Relaxed structures from a DFT study of interstitial H in amorphous In-Ga-Zn oxide (In:Ga:Zn = 4:1:1)

They can include metastable forms and reference structures, such as a clean host or a free molecule. Learned potentials proposed many of the starting structures, and made any amorphous part.

A periodic cell (Ga12In48O102Zn12), relaxed in r2SCAN:
174
Lattice="13.1555 0 0 0 13.1555 0 0 0 13.1555" pbc="T T T"
O 1.108 0.568 0.173
O 5.066 3.361 0.173
In 3.141 7.526 0.305
In 8.855 3.691 0.499
In 7.053 6.884 0.503
O 9.641 11.043 0.579
O 2.47 5.521 0.749
Ga 11.458 1.456 0.813
In 6.034 1.598 0.829
O 2.536 11.547 0.914
O 9.634 1.703 0.991
In 3 0.504 1.139
O 0.977 8.081 1.083
O 12.098 5.199 1.163
In 10.503 6.604 1.175
O 11.638 12.83 1.214
In 0.428 11.932 1.302
In 4.387 4.784 1.446
O 5.506 10.951 1.42
O 7.491 0.142 1.574
O 8.798 7.891 1.583
O 7.389 3.022 1.873
In 0.708 6.09 1.914
In 3.729 10.098 2.05
O 6.328 5.79 2.134
O 2.725 2.33 2.228
O 9.703 4.701 2.156
O 12.042 2.43 2.277
O 3.84 8.017 2.269
O 4.84 0.554 2.421
O 12.371 10.58 2.532
In 10.469 11.418 2.483
Ga 11.635 4.206 2.675
O 1.167 0.021 2.944
In 8.633 1.463 2.887
O 11.848 7.251 2.894
In 6.334 12.099 2.901
In 0.836 2.22 3.14
In 0.116 8.818 3.138
O 0.56 4.384 3.248
In 7.781 4.784 3.287
O 8.531 10.878 3.292
O 2.023 10.093 3.409
O 3.95 5.149 3.517
In 5.144 7.028 3.538
O 6.357 8.74 3.519
In 8.417 8.7 3.49
O 10.152 0.013 3.804
O 1.542 7.049 3.796
In 3.837 1.73 3.909
O 7.362 0.324 4.288
O 8.707 6.523 4.281
O 5.173 11.077 4.347
O 8.421 3.041 4.437
O 5.444 2.853 4.5
O 11.165 4.649 4.466
In 2.117 5.09 4.623
In 1.624 11.926 4.576
In 10.823 6.853 4.664
O 10.164 8.881 4.711
O 6.305 5.636 4.825
Zn 8.704 12.137 4.791
O 12.903 1.982 4.963
In 2.469 8.687 4.996
In 11.749 0.322 5.103
O 2.331 2.866 5.061
O 3.11 0.218 5.165
Ga 5.922 9.556 5.278
O 4.579 8.15 5.439
O 0.186 8.79 5.412
O 12.878 11.797 5.43
Ga 5.104 4.374 5.485
Zn 9.523 4.101 5.576
In 6.97 1.936 5.671
O 7.508 8.584 5.814
Ga 7.431 6.693 5.911
In 12.473 3.793 5.994
O 2.726 10.645 5.969
In 4.471 12.119 6.134
O 0.813 5.188 6.256
O 3.739 5.271 6.364
O 8.901 11.405 6.509
Ga 1.901 1.957 6.629
In 9.339 9.294 6.576
Zn 12.713 10.216 6.6
O 8.44 5.352 6.709
O 11.409 6.634 6.678
In 0.346 7.145 6.812
O 2.414 7.685 6.824
O 5.711 0.573 6.868
O 5.921 10.745 6.898
O 5.996 3.561 6.981
O 11.149 0.441 7.111
O 8.321 1.252 7.091
O 10.669 3.663 7.073
Ga 4.23 7.063 7.057
O 6.159 6.747 7.421
O 1.471 0.338 7.463
O 0.335 2.692 7.532
In 7.474 12.545 7.638
O 11.044 9.917 7.677
Zn 10.547 11.803 7.728
Zn 9.944 2.009 7.794
Ga 2.458 10.555 7.796
O 3.204 2.586 7.893
Zn 12.847 0.408 8.112
In 10.079 5.732 8.052
O 9.016 7.913 8.168
O 0.713 10.47 8.186
O 3.632 11.996 8.197
In 5.222 1.974 8.368
In 7.026 4.739 8.441
In 3.084 4.606 8.46
O 3.513 9.359 8.755
O 3.833 6.536 8.86
O 0.458 7.268 8.877
Zn 7.147 7.806 8.902
In 5.125 10.689 9.091
O 9.114 11.973 9.175
In 2.5 0.311 9.324
Ga 0.339 3.176 9.292
O 8.907 4.558 9.27
O 11.938 12.41 9.44
In 10.473 8.71 9.53
O 6.534 12.276 9.458
O 6.54 2.972 9.59
O 6.774 9.535 9.613
O 9.854 1.646 9.721
O 1.361 4.678 9.652
In 2.267 7.946 9.678
O 11.963 3.987 9.876
O 10.597 6.605 9.966
O 4.284 1.121 10.075
O 0.802 1.581 10.118
O 6.843 6.206 10.107
Ga 10.325 13.07 10.091
In 12.563 6.009 10.156
In 0.116 10.832 10.204
Ga 7.928 10.878 10.267
O 3.974 4.286 10.485
Zn 7.99 2.296 10.623
O 12.127 9.181 10.573
O 1.72 12.109 10.653
In 4.939 6.103 10.886
O 9.314 9.774 10.884
Zn 10.868 2.861 10.981
Zn 8.866 5.428 10.972
O 1.566 9.313 11.159
O 4.648 11.255 11.182
Zn 5.671 13.045 11.188
O 3.015 6.878 11.386
In 4.045 2.555 11.657
O 9.176 3.445 11.688
In 1.928 5.061 11.794
O 0.298 6.405 11.933
O 7.338 11.494 11.938
O 10.255 12.952 11.872
O 7.125 1.154 12.044
Ga 0.7 1.727 12.007
In 2.725 10.877 12.001
O 2.024 3.026 12.185
O 12.082 2.141 12.364
In 13.006 8.557 12.432
O 7.154 8.653 12.645
In 5.815 10.208 12.658
O 12.986 10.806 12.668
Zn 11.275 11.575 12.705
O 4.43 0.747 12.757
O 8.698 5.801 12.881
In 9.189 9.173 12.898
O 5.086 6.343 13.007
O 11.011 8.127 13.032
O 3.865 9.399 13.047
In 8.506 12.902 12.968
